Relaxed structures: F-43m TmNiSb(110) on Fd-3m Ge(110)

3 cells of TmNiSb(110) on 4 of Ge(110), with [1-1-2] along [1-10]; the film is strained by +4.8% and +4.8% in the plane and −3.1% along its normal. The learned potential PET-MAD placed the film on the substrate, for up to three pairs of terminations. DFT then relaxed up to 6 Å on each side of the interface, with the rest of the substrate held and the rest of the film rigid, and the same atoms of each slab alone.

The interface (88 Ge, 8 H, 30 Ni, 30 Sb and 30 Tm atoms), relaxed in r2SCAN+rVV10:
186
Lattice="8.0016 0 0 0 11.316 0 0 0 57.6" pbc="T T F"
H 0.011 1.942 7.275
H 4.012 1.942 7.275
H 2.002 5.136 7.272
H 6.002 5.136 7.272
H 0.011 7.6 7.275
H 4.012 7.6 7.275
H 2.002 10.794 7.272
H 6.002 10.794 7.272
Ge 0.004 2.852 8.517
Ge 4.005 2.852 8.517
Ge 2.004 4.229 8.517
Ge 6.005 4.229 8.517
Ge 0.004 8.509 8.517
Ge 4.005 8.509 8.517
Ge 2.004 9.887 8.517
Ge 6.005 9.887 8.517
Ge 2.004 0.001 10.489
Ge 6.005 0.001 10.489
Ge 0.004 1.418 10.488
Ge 4.005 1.418 10.488
Ge 2.004 5.659 10.489
Ge 6.005 5.659 10.489
Ge 0.004 7.076 10.488
Ge 4.005 7.076 10.488
Ge 0.002 2.829 12.491
Ge 4.003 2.829 12.491
Ge 2.003 4.246 12.491
Ge 6.004 4.246 12.491
Ge 0.002 8.487 12.491
Ge 4.003 8.487 12.491
Ge 2.003 9.904 12.491
Ge 6.004 9.904 12.491
Ge 2 0 14.492
Ge 6.001 0 14.492
Ge 0 1.414 14.492
Ge 4.001 1.414 14.492
Ge 2 5.658 14.492
Ge 6.001 5.658 14.492
Ge 0 7.073 14.492
Ge 4.001 7.073 14.492
Ge 0 2.829 16.492
Ge 4.001 2.829 16.492
Ge 2 4.244 16.492
Ge 6.001 4.244 16.492
Ge 0 8.487 16.492
Ge 4.001 8.487 16.492
Ge 2 9.902 16.492
Ge 6.001 9.902 16.492
Ge 2 0 18.492
Ge 6.001 0 18.492
Ge 0 1.414 18.492
Ge 4.001 1.414 18.492
Ge 2 5.658 18.492
Ge 6.001 5.658 18.492
Ge 0 7.073 18.492
Ge 4.001 7.073 18.492
Ge 0 2.829 20.493
Ge 4.001 2.829 20.493
Ge 2 4.244 20.493
Ge 6.001 4.244 20.493
Ge 0 8.487 20.493
Ge 4.001 8.487 20.493
Ge 2 9.902 20.493
Ge 6.001 9.902 20.493
Ge 2 0 22.493
Ge 6.001 0 22.493
Ge 0 1.414 22.493
Ge 4.001 1.414 22.493
Ge 2 5.658 22.493
Ge 6.001 5.658 22.493
Ge 0 7.073 22.493
Ge 4.001 7.073 22.493
Ge 1.947 4.1 24.406
Ge 4.016 8.557 24.438
Ge 7.933 2.725 24.547
Ge 4.011 2.773 24.549
Ge 5.992 4.209 24.479
Ge 0.003 8.562 24.473
Ge 2.02 9.971 24.541
Ge 6.005 9.975 24.557
Ge 1.933 5.667 26.214
Ge 3.949 6.992 26.265
Ge 6.013 5.704 26.403
Ge 7.966 7.148 26.438
Ge 2.039 0.095 26.585
Ge 7.984 1.399 26.662
Ge 4.079 1.493 26.695
Ge 5.976 11.178 26.751
Ge 2.01 4.698 28.41
Ge 3.446 7.953 28.401
Ge 1.798 9.771 28.42
Ge 6.276 4.383 28.453
Ge 0.196 2.823 28.689
Ge 4.15 3.1 28.654
Ge 7.933 8.138 28.708
Ge 5.712 9.603 28.792
Ni 1.675 6.654 29.81
Tm 7.718 11.212 30.605
Sb 7.537 5.439 30.786
Tm 5.015 7.588 30.787
Sb 5.099 1.733 30.922
Ni 7.641 2.57 30.949
Tm 2.229 3.671 30.923
Ni 5.098 10.403 30.94
Sb 2.55 9.563 31.002
Tm 1.03 7.473 32.752
Sb 3.739 5.569 32.922
Ni 6.409 6.545 32.89
Sb 6.406 9.406 32.934
Ni 1.004 10.308 32.918
Sb 0.96 1.749 32.978
Ni 3.729 2.746 32.979
Tm 6.323 3.699 33.023
Tm 3.673 0.045 33.082
Sb 7.719 5.623 35.044
Ni 2.353 6.55 35.024
Sb 5.048 1.831 35.132
Ni 7.715 2.747 35.114
Tm 2.33 3.728 35.071
Tm 5.014 7.498 35.056
Sb 2.337 9.332 35.05
Ni 5.058 10.278 35.112
Tm 7.665 11.255 35.105
Sb 1.036 1.817 37.208
Ni 3.714 2.752 37.208
Tm 6.336 3.726 37.209
Sb 3.703 5.589 37.208
Ni 6.382 6.524 37.208
Tm 1.002 7.498 37.209
Sb 6.37 9.361 37.208
Ni 1.047 10.296 37.208
Tm 3.669 11.27 37.209
Sb 5.036 1.817 39.344
Ni 7.715 2.752 39.345
Tm 2.336 3.726 39.345
Sb 7.704 5.589 39.344
Ni 2.381 6.524 39.345
Tm 5.003 7.498 39.345
Sb 2.369 9.361 39.344
Ni 5.048 10.296 39.345
Tm 7.67 11.27 39.345
Sb 1.036 1.817 41.48
Ni 3.714 2.752 41.481
Tm 6.336 3.726 41.481
Sb 3.703 5.589 41.48
Ni 6.382 6.524 41.481
Tm 1.002 7.498 41.481
Sb 6.37 9.361 41.48
Ni 1.047 10.296 41.481
Tm 3.669 11.27 41.481
Sb 5.036 1.817 43.616
Ni 7.715 2.752 43.617
Tm 2.336 3.726 43.617
Sb 7.704 5.589 43.616
Ni 2.381 6.524 43.617
Tm 5.003 7.498 43.617
Sb 2.369 9.361 43.616
Ni 5.048 10.296 43.617
Tm 7.67 11.27 43.617
Sb 1.036 1.817 45.752
Ni 3.714 2.752 45.753
Tm 6.336 3.726 45.754
Sb 3.703 5.589 45.752
Ni 6.382 6.524 45.753
Tm 1.002 7.498 45.754
Sb 6.37 9.361 45.752
Ni 1.047 10.296 45.753
Tm 3.669 11.27 45.754
Ni 7.691 2.767 47.95
Tm 2.331 3.729 47.94
Ni 2.356 6.539 47.95
Tm 4.998 7.501 47.94
Ni 5.024 10.311 47.95
Tm 7.665 11.273 47.94
Sb 5.038 1.813 47.961
Sb 7.706 5.585 47.961
Sb 2.371 9.357 47.961
Ni 3.651 2.787 49.935
Ni 6.318 6.559 49.935
Ni 0.984 10.331 49.935
Tm 6.357 3.708 50.108
Tm 1.022 7.48 50.108
Tm 3.69 11.252 50.108
Sb 1.087 1.777 50.181
Sb 3.754 5.549 50.181
Sb 6.421 9.321 50.181

The strained slab of F-43m TmNiSb(110) alone (30 Ni, 30 Sb and 30 Tm atoms), relaxed in r2SCAN+rVV10:
90
Lattice="8.0016 0 0 0 11.316 0 0 0 33.6" pbc="T T F"
Sb 5.055 1.764 7.163
Sb 7.722 5.535 7.163
Sb 2.387 9.307 7.163
Tm 2.299 3.713 7.287
Tm 4.967 7.485 7.287
Tm 7.634 11.257 7.287
Ni 7.667 2.744 7.433
Ni 2.332 6.516 7.433
Ni 5 10.288 7.433
Sb 1.025 1.785 9.342
Ni 3.628 2.779 9.347
Tm 6.299 3.715 9.332
Sb 3.692 5.557 9.342
Ni 6.295 6.551 9.347
Tm 0.964 7.487 9.332
Sb 6.359 9.329 9.342
Ni 0.961 10.323 9.347
Tm 3.631 11.259 9.332
Sb 5.006 1.8 11.479
Ni 7.701 2.728 11.488
Tm 2.305 3.712 11.482
Sb 7.673 5.572 11.479
Ni 2.366 6.5 11.488
Tm 4.972 7.484 11.482
Sb 2.338 9.344 11.479
Ni 5.033 10.272 11.488
Tm 7.639 11.256 11.482
Sb 1.013 1.797 13.612
Ni 3.692 2.732 13.613
Tm 6.314 3.705 13.613
Sb 3.68 5.569 13.612
Ni 6.359 6.504 13.613
Tm 0.98 7.477 13.613
Sb 6.348 9.341 13.612
Ni 1.025 10.276 13.613
Tm 3.647 11.249 13.613
Sb 5.014 1.797 15.748
Ni 7.693 2.732 15.749
Tm 2.313 3.705 15.749
Sb 7.681 5.569 15.748
Ni 2.358 6.504 15.749
Tm 4.98 7.477 15.749
Sb 2.347 9.341 15.748
Ni 5.026 10.276 15.749
Tm 7.648 11.249 15.749
Sb 1.013 1.797 17.884
Ni 3.692 2.732 17.885
Tm 6.314 3.705 17.885
Sb 3.68 5.569 17.884
Ni 6.359 6.504 17.885
Tm 0.98 7.477 17.885
Sb 6.348 9.341 17.884
Ni 1.025 10.276 17.885
Tm 3.647 11.249 17.885
Sb 5.014 1.797 20.02
Ni 7.693 2.732 20.021
Tm 2.313 3.705 20.022
Sb 7.681 5.569 20.02
Ni 2.358 6.504 20.021
Tm 4.98 7.477 20.022
Sb 2.347 9.341 20.02
Ni 5.026 10.276 20.021
Tm 7.648 11.249 20.022
Sb 1.013 1.797 22.157
Ni 3.692 2.732 22.157
Tm 6.314 3.705 22.158
Sb 3.68 5.569 22.157
Ni 6.359 6.504 22.157
Tm 0.98 7.477 22.158
Sb 6.348 9.341 22.157
Ni 1.025 10.276 22.157
Tm 3.647 11.249 22.158
Tm 2.308 3.708 24.344
Tm 4.976 7.48 24.344
Tm 7.643 11.252 24.344
Sb 5.016 1.793 24.365
Ni 7.668 2.747 24.354
Sb 7.683 5.565 24.365
Ni 2.334 6.519 24.354
Sb 2.349 9.337 24.365
Ni 5.001 10.291 24.354
Ni 3.628 2.767 26.339
Ni 6.296 6.539 26.339
Ni 0.961 10.311 26.339
Tm 6.335 3.687 26.512
Tm 1 7.459 26.512
Tm 3.667 11.231 26.512
Sb 1.065 1.756 26.585
Sb 3.732 5.529 26.585
Sb 6.399 9.3 26.585
